Relaxed crystal structures

UCu2Ge2 (I4/mmm), relaxed in r2SCAN:
{"group": "I4/mmm", "cell": {"a": 4.085, "c": 10.253}, "sites": [["U", "2a", 0, 0, 0], ["Cu", "4d", 0, 0.5, 0.25], ["Ge", "4e", 0, 0, 0.3785]]}
